Relaxed structures from a DFT study of an O vacancy holding one H in amorphous InGaZnO4 of low density (4.75 g/cm³)

They can include metastable forms and reference structures, such as a clean host or a free molecule. Learned potentials proposed many of the starting structures, and made any amorphous part.

A periodic cell (Ga24HIn24O95Zn24, charge -1), relaxed in HSE06:
168
Lattice="13.6523 0 0 0 13.6523 0 0 0 13.6523" pbc="T T T"
O 0.624 0.44 0.037
In 5.752 2.507 0.028
In 10.923 9.557 0.019
Zn 7.892 5.079 0.174
O 6.122 0.525 0.328
In 12.756 12.746 0.332
O 11.399 7.645 0.526
O 1.839 6.346 0.591
O 12.581 10.681 0.573
O 9.761 4.918 0.685
In 2.051 1.747 0.824
O 8.85 9.579 0.854
O 7.587 6.975 1.037
In 5.395 7.679 1.146
Zn 9.434 13.537 1.081
O 6.663 3.953 1.186
Ga 0.643 5.081 1.188
Ga 7.489 10.779 1.343
O 4.087 1.995 1.541
O 1.776 3.677 1.486
O 3.568 8.7 1.467
O 11.321 13.638 1.561
O 0.479 8.519 1.723
Ga 2.068 7.683 1.838
Zn 5 0.147 1.853
O 8.337 12.141 2.149
O 3.73 12.399 2.124
Ga 13.614 10.269 2.169
O 6.139 9.89 2.28
In 12.305 7.548 2.432
O 13.599 12.234 2.39
Ga 9.878 4.791 2.488
O 8.972 1.089 2.565
O 13.35 5.727 2.621
In 4.032 10.394 2.559
Zn 8.492 7.104 2.69
O 1.603 1.237 2.89
Zn 10.754 1.605 2.895
Ga 6.462 4.327 2.936
O 10.443 6.519 3.041
O 1.815 10.604 2.96
In 1.871 12.84 2.972
In 3.255 3.203 3.172
O 5.508 7.351 3.204
O 12.261 9.475 3.226
O 10.803 3.481 3.266
Zn 11.986 12.875 3.32
O 6.235 0.294 3.367
O 4.681 4.78 3.365
O 8.124 5.151 3.368
O 2.333 6.707 3.444
Ga 8.005 13.442 3.415
Zn 6.71 8.857 3.827
Ga 4.096 6.474 4.009
O 12.148 1.062 4.215
In 0.357 2.173 4.346
O 8.438 8.008 4.33
O 6.813 3.163 4.354
O 1.732 3.781 4.413
In 0.615 5.609 4.475
Ga 5.902 1.583 4.57
O 11.243 11.695 4.593
O 4.094 1.987 4.72
O 3.765 9.941 4.672
Ga 2.067 10.613 4.819
Zn 12.296 10.072 5.047
O 2.205 12.483 5.037
Zn 11.171 3.634 5.141
In 10.309 6.935 5.11
O 12.403 7.007 5.102
O 8.458 13.108 5.145
O 13.042 3.844 5.388
In 7.838 4.586 5.565
O 6.329 9.373 5.635
O 3.971 7.139 5.728
O 0.63 10.024 5.652
Ga 9.841 12.059 5.698
O 9.925 4.935 5.882
Ga 4.599 8.918 6.002
O 0.42 0.99 6.075
Zn 7.621 7.896 6.234
O 5.931 0.979 6.306
H 10.895 2.342 6.411
In 12.034 0.817 6.511
O 0.932 5.984 6.541
Ga 4.26 1.809 6.596
O 6.924 6.095 6.611
Ga 1.722 13.419 6.55
O 9.514 7.743 6.788
O 9.238 10.713 6.779
O 12.088 9.467 6.922
Zn 0.408 4.098 6.979
In 12.969 7.47 7.05
O 10.918 12.82 7.078
Zn 7.378 10.336 7.194
In 7.532 0.11 7.325
O 4.946 3.345 7.309
O 8.131 3.429 7.286
O 2.888 0.946 7.396
In 2.589 7.233 7.427
Zn 9.906 3.924 7.731
O 3.847 8.946 7.665
In 0.389 10.299 7.72
O 6.512 11.939 7.839
O 1.065 12.283 7.806
O 0.915 8.332 8.054
O 6.906 8.636 8.127
Ga 6.573 3.119 8.202
In 10.855 10.701 8.175
O 11.625 6.74 8.532
Ga 9.962 7.599 8.507
O 12.312 0.881 8.619
O 0.693 3.286 8.614
Zn 9.75 13.565 8.632
In 6.781 6.559 8.664
Zn 4.18 4.394 8.763
O 2.885 5.755 8.785
Zn 1.991 1.738 8.992
O 11.255 3.918 9.008
O 6.762 1.57 9.066
Zn 5.131 9.026 9.191
O 12.721 11.049 9.166
O 6.162 4.564 9.363
O 8.796 6.437 9.39
O 10.145 9.136 9.435
In 13.382 12.939 9.413
Zn 12.609 2.553 9.513
Zn 1.458 4.866 9.628
O 9.9 11.826 9.737
O 3.272 2.969 9.762
In 6.393 11.812 9.83
Ga 11.707 5.473 9.888
O 5.426 7.268 10.043
O 1.155 0.464 10.255
O 9.791 0.879 10.357
O 13.417 5.346 10.499
O 4.941 10.483 10.464
In 7.866 1.354 10.784
Ga 9.367 10.137 10.768
O 7.62 10.478 10.878
Ga 9.028 6.478 11.22
O 6.645 13.336 11.183
Zn 6.362 4.196 11.258
O 13.276 2.59 11.423
O 10.706 5.759 11.434
Ga 3.16 3.092 11.541
In 10.449 12.888 11.512
O 1.978 4.572 11.807
Zn 5.733 6.992 11.842
Ga 0.539 1.021 11.906
O 12.495 13.245 11.873
Ga 0.102 4.276 11.965
O 7.5 5.741 11.989
O 9.152 8.154 12.005
Zn 6.014 10.163 12.029
O 7.26 2.746 12.143
O 10.418 10.789 12.147
O 4.681 3.706 12.327
O 2.313 1.781 12.426
Ga 7.061 13.01 12.935
O 8.897 13.375 12.925
Zn 3.115 5.588 13.049
O 6.293 8.56 13.032
O 4.76 6.364 13.348
Zn 11.246 5.839 13.372
O 13.01 4.841 13.52
Ga 8.075 8.282 13.456
O 6.545 11.369 13.526

A periodic cell (Ga24HIn24O95Zn24, charge +1), relaxed in r2SCAN:
168
Lattice="13.6523 0 0 0 13.6523 0 0 0 13.6523" pbc="T T T"
In 5.711 2.526 0
In 10.97 9.631 0.048
O 0.577 0.481 0.051
Zn 7.889 5.075 0.178
O 6.188 0.545 0.322
In 12.708 12.827 0.438
O 11.372 7.679 0.488
O 1.837 6.405 0.554
In 2.06 1.762 0.736
O 9.762 4.994 0.666
O 12.562 10.75 0.685
O 8.86 9.613 0.754
O 7.588 6.955 1.075
O 6.689 3.94 1.159
Ga 0.633 5.141 1.153
In 5.381 7.695 1.177
Zn 9.387 13.448 1.181
Ga 7.473 10.766 1.319
O 4.119 2.027 1.445
O 1.817 3.743 1.355
O 3.555 8.741 1.439
Zn 4.965 0.14 1.745
O 11.242 13.612 1.677
Ga 2.05 7.737 1.811
O 0.449 8.592 1.781
O 3.697 12.428 2.074
O 8.314 12.053 2.246
O 6.142 9.861 2.252
Ga 13.614 10.354 2.276
In 12.286 7.612 2.385
Ga 9.875 4.899 2.472
In 4.036 10.434 2.522
O 13.557 12.306 2.536
O 13.347 5.79 2.601
O 8.932 1.007 2.696
Zn 8.437 7.158 2.747
O 1.725 1.314 2.814
Zn 10.696 1.7 2.793
Ga 6.458 4.375 2.893
In 3.265 3.3 3.027
O 1.812 10.639 3.003
In 1.878 12.909 3.008
O 10.456 6.615 3.062
O 5.547 7.415 3.248
O 6.128 0.276 3.316
O 10.682 3.548 3.274
O 4.687 4.865 3.276
O 8.104 5.21 3.363
O 2.349 6.813 3.447
O 12.246 9.577 3.355
Ga 7.871 13.382 3.443
Zn 12.067 13.112 3.489
O 12.313 1.393 3.859
Zn 6.717 8.953 3.864
Ga 4.112 6.534 4.005
In 0.456 2.363 4.191
O 6.778 3.166 4.288
O 1.806 3.943 4.325
Ga 5.782 1.638 4.434
O 8.458 8.083 4.355
In 0.655 5.738 4.468
O 3.995 2.071 4.627
O 3.889 10.024 4.662
Ga 2.157 10.622 4.849
Zn 11.195 3.598 5.127
In 10.359 7.016 5.14
O 2.157 12.485 5.066
O 12.487 7.239 5.184
Zn 12.742 9.354 5.151
O 8.117 12.877 5.208
O 13.072 4.025 5.323
O 11.35 12.889 5.319
In 7.915 4.542 5.487
O 4.048 7.175 5.739
O 6.428 9.397 5.717
O 0.965 9.695 5.782
O 0.412 1.146 5.926
O 9.978 5.01 5.869
Ga 9.733 12.396 5.934
Ga 4.66 8.971 6.008
O 5.735 0.932 6.148
In 11.953 1.216 6.183
Zn 7.602 7.809 6.192
Ga 4.106 1.839 6.489
Ga 1.554 13.482 6.509
O 0.992 5.983 6.575
O 6.976 6.019 6.596
H 9.389 1.2 6.784
O 9.519 7.897 6.788
Zn 0.434 4.051 6.923
O 12.282 9.384 7.044
O 9.494 10.987 7.038
O 8.215 3.254 7.136
In 7.191 13.605 7.109
O 9.345 0.335 7.239
O 4.96 3.278 7.244
In 13.081 7.343 7.275
Zn 7.689 10.171 7.292
O 2.812 0.929 7.362
In 2.691 7.203 7.441
Zn 10.06 3.808 7.542
O 3.921 8.975 7.686
O 0.843 12.302 7.695
In 0.639 10.194 7.827
O 6.765 11.8 7.908
Ga 6.622 3.014 8.05
O 7.028 8.569 8.206
O 1.046 8.198 8.271
O 12.245 0.904 8.395
In 11.118 10.541 8.389
O 11.559 6.658 8.549
Ga 9.91 7.531 8.49
O 0.766 3.301 8.581
In 6.78 6.433 8.641
Zn 4.178 4.253 8.732
O 6.93 1.344 8.766
O 2.969 5.679 8.788
Zn 10.418 0.504 8.904
Zn 1.971 1.664 9.01
O 11.236 3.794 9.002
Zn 5.22 8.937 9.176
O 6.231 4.391 9.294
Zn 12.742 2.537 9.415
O 8.793 6.335 9.368
O 10.052 9.093 9.446
O 13.025 10.753 9.362
In 13.172 12.815 9.392
O 10.885 12.335 9.484
Zn 1.444 4.955 9.602
O 3.385 2.778 9.733
Ga 11.653 5.354 9.883
In 6.398 11.758 9.879
O 5.453 7.167 10.035
O 0.929 0.456 10.171
O 13.385 5.33 10.449
O 5.015 10.373 10.469
O 9.654 0.872 10.577
In 7.707 1.349 10.709
Ga 9.27 9.667 10.993
O 7.761 10.614 10.973
Zn 6.238 4.228 11.233
Ga 8.983 6.3 11.197
O 6.561 13.326 11.188
O 13.224 2.589 11.372
O 10.681 5.683 11.44
Ga 3.114 3.062 11.481
In 10.416 12.768 11.55
O 1.959 4.561 11.74
Ga 0.413 0.977 11.885
Ga 0.087 4.261 11.928
Zn 5.666 6.953 11.858
O 7.134 2.734 12.05
O 7.448 5.677 11.994
O 9.065 8.035 11.959
O 10.491 10.639 11.979
O 12.421 13.272 11.983
Zn 6.037 10.142 12.068
O 2.26 1.726 12.329
O 4.588 3.769 12.324
Ga 7.06 12.985 12.936
O 6.31 8.521 13.014
O 8.909 13.145 13.023
Zn 3.124 5.494 13.087
Zn 11.264 5.852 13.354
O 4.756 6.346 13.395
O 13.006 4.871 13.483
Ga 8.073 8.225 13.495
O 6.465 11.366 13.544

A periodic cell (Ga24HIn24O95Zn24, charge +1), relaxed in HSE06:
168
Lattice="13.6523 0 0 0 13.6523 0 0 0 13.6523" pbc="T T T"
O 0.611 0.453 0.06
In 10.971 9.642 0.053
Zn 7.877 5.078 0.175
O 6.151 0.544 0.3
O 11.388 7.702 0.489
In 12.72 12.838 0.465
O 9.752 5.027 0.648
O 1.804 6.41 0.57
O 12.544 10.767 0.702
In 2.049 1.772 0.756
O 8.858 9.614 0.762
O 7.567 6.964 1.071
O 6.682 3.932 1.156
Ga 0.615 5.136 1.167
In 5.359 7.698 1.154
Zn 9.398 13.437 1.197
Ga 7.471 10.77 1.325
O 4.105 2.042 1.448
O 1.762 3.723 1.417
O 3.543 8.746 1.443
O 11.256 13.625 1.686
Zn 4.958 0.149 1.757
Ga 2.036 7.745 1.817
O 0.441 8.602 1.789
O 3.698 12.419 2.086
O 6.132 9.883 2.255
Ga 13.601 10.359 2.282
O 8.312 12.051 2.256
Ga 9.873 4.917 2.448
In 12.281 7.623 2.387
In 4.029 10.431 2.524
O 13.353 5.816 2.617
O 13.557 12.306 2.557
O 8.945 0.994 2.712
Zn 8.422 7.143 2.747
O 1.721 1.289 2.823
Zn 10.709 1.71 2.757
Ga 6.463 4.36 2.892
In 3.274 3.3 3.037
O 1.805 10.64 3.003
In 1.881 12.896 3.004
O 10.452 6.622 3.06
O 10.711 3.562 3.196
O 5.527 7.421 3.214
O 6.146 0.293 3.312
O 4.695 4.858 3.28
O 8.108 5.194 3.352
O 2.352 6.798 3.436
O 12.243 9.57 3.357
Zn 12.076 13.137 3.511
Ga 7.879 13.378 3.456
O 12.308 1.422 3.879
Zn 6.701 8.956 3.86
Ga 4.115 6.531 3.992
In 0.475 2.339 4.2
O 6.783 3.173 4.297
O 1.823 3.917 4.343
Ga 5.796 1.64 4.442
O 8.438 8.072 4.352
In 0.683 5.71 4.456
O 4.015 2.076 4.631
O 3.874 10.022 4.657
Ga 2.149 10.628 4.845
Zn 11.232 3.64 5.034
In 10.341 7.008 5.136
O 2.158 12.487 5.058
O 12.445 7.255 5.209
Zn 12.728 9.355 5.162
O 8.125 12.88 5.221
O 13.098 4.017 5.302
O 11.34 12.916 5.338
In 7.922 4.541 5.492
O 4.034 7.176 5.723
O 6.409 9.391 5.712
O 9.982 4.991 5.822
O 0.948 9.725 5.781
O 0.402 1.125 5.924
Ga 4.646 8.968 6.001
Ga 9.735 12.399 5.956
O 5.738 0.914 6.145
In 11.951 1.235 6.198
Zn 7.591 7.808 6.194
Ga 4.116 1.825 6.489
O 0.978 5.995 6.548
Ga 1.56 13.475 6.505
O 6.982 6.006 6.601
H 9.405 1.177 6.805
O 9.512 7.873 6.787
Zn 0.452 4.063 6.913
O 8.22 3.248 7.12
O 12.281 9.397 7.064
O 9.511 10.989 7.056
In 7.189 13.609 7.119
O 9.335 0.319 7.26
O 4.969 3.252 7.256
In 13.069 7.352 7.266
Zn 7.684 10.185 7.3
O 2.809 0.931 7.354
In 2.684 7.194 7.429
Zn 10.119 3.705 7.47
O 3.905 8.957 7.673
O 0.878 12.29 7.698
In 0.639 10.188 7.825
O 6.774 11.818 7.929
Ga 6.639 3.019 8.047
O 1.043 8.195 8.239
O 7.014 8.571 8.188
O 12.261 0.885 8.41
In 11.13 10.541 8.416
Ga 9.918 7.538 8.49
O 0.757 3.29 8.568
In 6.791 6.441 8.636
O 11.566 6.669 8.552
Zn 4.185 4.245 8.731
O 2.955 5.662 8.748
O 6.947 1.353 8.767
Zn 10.436 0.467 8.913
Zn 1.974 1.657 9.018
O 11.238 3.797 8.989
Zn 5.197 8.93 9.172
O 6.241 4.396 9.282
Zn 12.735 2.54 9.42
O 8.784 6.371 9.377
O 13.05 10.764 9.357
In 13.209 12.812 9.37
O 10.059 9.097 9.454
O 10.918 12.319 9.518
Zn 1.449 4.925 9.599
O 3.351 2.805 9.75
Ga 11.65 5.352 9.871
In 6.392 11.748 9.888
O 5.454 7.157 10.016
O 0.935 0.439 10.196
O 13.38 5.311 10.447
O 5.007 10.377 10.466
O 9.653 0.845 10.578
In 7.72 1.335 10.703
Ga 9.266 9.664 10.999
O 7.745 10.582 10.953
Zn 6.269 4.197 11.218
Ga 8.981 6.31 11.197
O 6.586 13.313 11.181
O 13.234 2.582 11.384
O 10.678 5.694 11.423
Ga 3.12 3.072 11.505
In 10.431 12.775 11.573
O 1.957 4.572 11.746
Zn 5.691 6.967 11.843
Ga 0.415 0.97 11.904
Ga 0.082 4.258 11.93
O 7.156 2.707 12.045
O 7.447 5.676 11.984
O 9.054 8.036 11.97
O 10.469 10.641 11.997
O 12.403 13.29 12.048
Zn 6.026 10.151 12.075
O 4.623 3.739 12.304
O 2.246 1.758 12.357
Ga 7.065 12.995 12.939
Zn 3.068 5.596 13.031
O 6.307 8.528 13.019
O 8.913 13.149 13.035
Zn 11.267 5.871 13.338
O 4.717 6.384 13.357
O 13.006 4.873 13.483
Ga 8.066 8.234 13.505
O 6.485 11.374 13.542
In 5.715 2.523 13.645

A periodic cell (Ga24HIn24O95Zn24, charge +1), relaxed in r2SCAN:
168
Lattice="13.6523 0 0 0 13.6523 0 0 0 13.6523" pbc="T T T"
O 0.563 0.537 0.016
In 5.753 2.513 0.001
In 10.962 9.577 0.124
Zn 7.905 5.066 0.193
O 6.117 0.513 0.28
In 12.759 12.774 0.297
O 1.772 6.44 0.619
O 11.387 7.642 0.577
O 12.596 10.718 0.649
O 9.773 4.939 0.702
In 2.053 1.795 0.812
O 8.834 9.587 0.78
O 7.585 6.953 1.066
Zn 9.367 13.358 1.081
O 6.692 3.939 1.174
Ga 0.609 5.132 1.199
In 5.377 7.707 1.177
Ga 7.44 10.752 1.296
O 4.122 2.057 1.473
O 1.763 3.734 1.504
O 3.535 8.736 1.464
O 11.247 13.601 1.496
Zn 4.942 0.163 1.762
Ga 2.035 7.748 1.883
O 0.431 8.586 1.891
O 3.69 12.432 2.095
O 6.118 9.851 2.245
O 8.305 12.041 2.202
Ga 13.597 10.369 2.273
Zn 10.656 1.745 2.425
O 13.569 12.336 2.438
O 8.92 1.008 2.503
Ga 9.864 4.858 2.513
In 12.28 7.604 2.493
In 4.023 10.437 2.539
O 13.335 5.772 2.654
Zn 8.445 7.154 2.733
O 1.76 1.308 2.889
Ga 6.469 4.351 2.912
O 1.786 10.657 3.015
In 1.871 12.899 3.031
In 3.304 3.28 3.104
O 10.441 6.569 3.087
O 5.535 7.407 3.247
O 6.148 0.317 3.287
O 10.624 3.451 3.292
O 4.71 4.851 3.33
O 12.176 9.649 3.329
Zn 12.019 13.07 3.331
O 12.455 1.452 3.438
O 8.102 5.209 3.38
Ga 7.893 13.418 3.365
O 2.359 6.784 3.482
Zn 6.721 8.933 3.844
Ga 4.127 6.52 4.039
H 11.927 1.648 4.237
In 0.556 2.338 4.331
O 6.809 3.158 4.313
O 8.45 8.066 4.358
Ga 5.845 1.608 4.495
O 1.894 3.926 4.473
In 0.697 5.703 4.478
O 4.054 2.032 4.681
O 3.834 10.006 4.667
Ga 2.113 10.62 4.866
O 12.444 7.295 5.132
Zn 12.617 9.43 5.141
O 2.131 12.484 5.094
O 8.154 12.971 5.118
O 11.36 12.966 5.122
Zn 11.161 3.523 5.173
In 10.334 6.979 5.151
O 13.059 4 5.254
In 7.891 4.573 5.508
O 6.395 9.428 5.673
O 4.022 7.18 5.762
O 0.842 9.777 5.769
Ga 9.765 12.435 5.831
O 0.234 1.006 5.91
O 9.991 4.958 5.887
Ga 4.642 8.973 6.005
O 5.85 0.957 6.231
Zn 7.605 7.861 6.212
In 11.727 1.153 6.466
Ga 4.173 1.801 6.537
Ga 1.508 13.471 6.529
O 0.92 6.003 6.589
O 6.951 6.065 6.595
O 9.506 10.868 6.728
O 9.517 7.825 6.809
Zn 0.303 4.094 6.922
O 12.194 9.404 7.042
In 7.502 0.14 7.11
O 9.629 0.211 7.128
Zn 7.636 10.28 7.132
O 8.179 3.363 7.188
In 13.045 7.394 7.233
O 2.753 0.993 7.32
O 4.959 3.222 7.383
In 2.646 7.268 7.474
Zn 9.945 3.919 7.675
O 3.915 8.997 7.685
In 0.48 10.267 7.813
O 6.932 11.95 7.845
O 0.935 12.319 7.817
Ga 6.646 3.03 8.147
O 0.983 8.296 8.244
O 7.041 8.64 8.151
In 10.894 10.566 8.301
O 0.577 3.22 8.518
O 11.588 6.612 8.529
Ga 9.939 7.484 8.506
O 12.149 0.738 8.574
In 6.798 6.498 8.642
Zn 4.221 4.378 8.748
O 2.924 5.727 8.776
Zn 10.227 0.185 8.928
O 7.147 1.412 8.852
Zn 1.932 1.744 8.939
O 11.205 3.804 9.04
Zn 5.246 9.009 9.148
O 6.225 4.452 9.328
O 12.754 10.941 9.259
O 8.805 6.295 9.377
Zn 12.595 2.464 9.496
Zn 1.479 4.754 9.523
O 10.104 9.018 9.47
O 10.039 11.991 9.586
In 13.314 12.863 9.556
O 3.074 3.096 9.748
In 6.639 11.742 9.816
Ga 11.716 5.355 9.902
O 5.476 7.235 10.031
O 1.093 0.508 10.209
O 13.459 5.304 10.433
O 5.095 10.483 10.38
O 9.881 0.926 10.637
In 7.914 1.326 10.823
Ga 9.344 9.688 10.987
O 7.763 10.501 11.047
O 6.649 13.333 11.128
Zn 6.37 4.192 11.241
Ga 9.028 6.312 11.211
O 13.286 2.611 11.388
Ga 3.143 3.155 11.55
O 10.733 5.695 11.454
In 10.404 12.68 11.549
Zn 5.686 6.941 11.847
O 12.484 13.121 11.801
Ga 0.607 1.094 11.886
O 1.973 4.593 11.93
Ga 0.11 4.306 11.959
O 7.486 5.695 12.01
O 9.112 8.03 11.98
Zn 6.007 10.128 12.015
O 7.277 2.738 12.117
O 10.532 10.59 12.068
O 4.718 3.708 12.252
O 2.367 1.77 12.405
Ga 6.993 12.954 12.895
O 8.85 13.142 12.939
O 6.288 8.522 13.008
Zn 3.064 5.668 13.107
Zn 11.258 5.845 13.402
O 4.75 6.349 13.387
O 12.995 4.859 13.517
Ga 8.057 8.226 13.468
O 6.418 11.344 13.53

A periodic cell (Ga24HIn24O95Zn24, charge +1), relaxed in HSE06:
168
Lattice="13.6523 0 0 0 13.6523 0 0 0 13.6523" pbc="T T T"
O 0.582 0.524 0.009
In 10.967 9.585 0.116
Zn 7.902 5.069 0.198
O 6.087 0.517 0.266
In 12.767 12.778 0.292
O 1.751 6.442 0.626
O 11.394 7.662 0.58
O 12.585 10.729 0.649
O 9.771 4.956 0.703
In 2.041 1.799 0.83
O 8.835 9.588 0.786
O 7.574 6.959 1.061
Zn 9.381 13.343 1.094
O 6.689 3.929 1.175
Ga 0.6 5.129 1.209
In 5.361 7.717 1.159
Ga 7.44 10.753 1.299
O 4.107 2.065 1.478
O 1.73 3.721 1.534
O 3.528 8.742 1.47
O 11.264 13.598 1.491
Zn 4.941 0.167 1.775
Ga 2.027 7.752 1.883
O 0.429 8.59 1.89
O 3.692 12.423 2.109
O 6.11 9.867 2.247
O 8.302 12.037 2.208
Ga 13.592 10.369 2.266
Zn 10.671 1.745 2.408
O 13.578 12.327 2.437
O 8.944 0.989 2.52
Ga 9.874 4.862 2.51
In 12.277 7.615 2.494
In 4.017 10.435 2.544
O 13.347 5.797 2.666
Zn 8.442 7.135 2.732
O 1.755 1.283 2.889
Ga 6.477 4.34 2.913
O 1.785 10.653 3.017
In 1.873 12.883 3.029
In 3.318 3.274 3.11
O 10.444 6.57 3.089
O 5.523 7.41 3.217
O 6.17 0.333 3.284
O 10.652 3.456 3.26
O 4.719 4.842 3.333
O 12.183 9.643 3.326
Zn 12.03 13.062 3.337
O 12.462 1.442 3.446
O 8.11 5.193 3.377
Ga 7.905 13.41 3.376
O 2.367 6.766 3.466
Zn 6.709 8.937 3.842
Ga 4.133 6.519 4.025
H 11.933 1.623 4.239
In 0.568 2.311 4.332
O 6.813 3.165 4.324
O 8.433 8.053 4.352
Ga 5.862 1.609 4.501
O 1.907 3.894 4.471
In 0.731 5.667 4.461
O 4.074 2.03 4.683
O 3.826 10.008 4.665
Ga 2.108 10.624 4.864
Zn 11.186 3.542 5.14
In 10.313 6.979 5.148
Zn 12.612 9.437 5.149
O 2.133 12.483 5.088
O 8.163 12.962 5.126
O 11.363 12.964 5.138
O 13.088 3.98 5.237
O 12.393 7.324 5.159
In 7.893 4.572 5.514
O 4.01 7.184 5.742
O 6.383 9.421 5.673
O 0.833 9.805 5.774
O 0.251 0.995 5.913
O 9.988 4.95 5.866
Ga 9.771 12.442 5.853
Ga 4.632 8.973 6
O 5.862 0.947 6.227
Zn 7.589 7.853 6.211
In 11.75 1.147 6.475
Ga 4.184 1.78 6.535
Ga 1.519 13.457 6.534
O 0.904 6.017 6.552
O 6.95 6.051 6.6
O 9.503 7.806 6.808
O 9.514 10.884 6.764
Zn 0.327 4.103 6.912
In 7.498 0.124 7.119
O 9.612 0.214 7.141
O 12.198 9.421 7.061
Zn 7.633 10.287 7.149
O 8.177 3.374 7.192
In 13.033 7.406 7.222
O 2.766 0.979 7.321
O 4.96 3.199 7.387
In 2.638 7.262 7.456
Zn 9.956 3.902 7.661
O 3.901 8.98 7.673
In 0.484 10.265 7.818
O 0.951 12.31 7.824
O 6.919 11.955 7.869
Ga 6.648 3.031 8.144
O 7.023 8.633 8.14
O 0.981 8.29 8.213
In 10.913 10.567 8.325
O 0.592 3.223 8.511
O 11.59 6.633 8.534
Ga 9.937 7.498 8.505
O 12.169 0.732 8.581
In 6.803 6.501 8.637
Zn 4.218 4.364 8.741
O 2.911 5.71 8.728
O 7.144 1.414 8.845
Zn 10.247 0.182 8.932
Zn 1.949 1.741 8.944
O 11.212 3.821 9.037
Zn 5.221 8.994 9.149
O 6.224 4.451 9.32
O 12.782 10.945 9.267
O 8.797 6.32 9.38
Zn 12.607 2.479 9.49
Zn 1.486 4.751 9.536
O 10.091 9.028 9.471
O 10.095 11.997 9.6
In 13.329 12.858 9.564
O 3.077 3.097 9.767
In 6.578 11.749 9.823
Ga 11.713 5.372 9.9
O 5.475 7.219 10.018
O 1.099 0.499 10.223
O 13.452 5.301 10.439
O 5.068 10.474 10.387
O 9.854 0.914 10.638
In 7.9 1.319 10.806
Ga 9.321 9.693 10.985
O 7.739 10.502 11.003
O 6.647 13.329 11.13
Zn 6.381 4.177 11.233
Ga 9.02 6.323 11.208
O 13.302 2.612 11.394
O 10.726 5.715 11.446
Ga 3.15 3.169 11.565
In 10.397 12.685 11.558
Zn 5.705 6.959 11.841
O 12.46 13.104 11.822
Ga 0.634 1.106 11.893
O 1.972 4.606 11.915
Ga 0.107 4.308 11.961
O 7.486 5.689 12.005
O 9.085 8.037 11.977
Zn 6.005 10.142 12.022
O 7.271 2.715 12.106
O 10.493 10.589 12.08
O 4.732 3.696 12.253
O 2.366 1.798 12.43
Ga 6.996 12.968 12.899
O 6.29 8.533 13.014
O 8.85 13.14 12.95
Zn 3.026 5.735 13.071
Zn 11.258 5.857 13.397
O 4.717 6.392 13.361
O 12.998 4.86 13.519
Ga 8.055 8.234 13.478
O 6.437 11.353 13.527
In 5.754 2.511 13.651
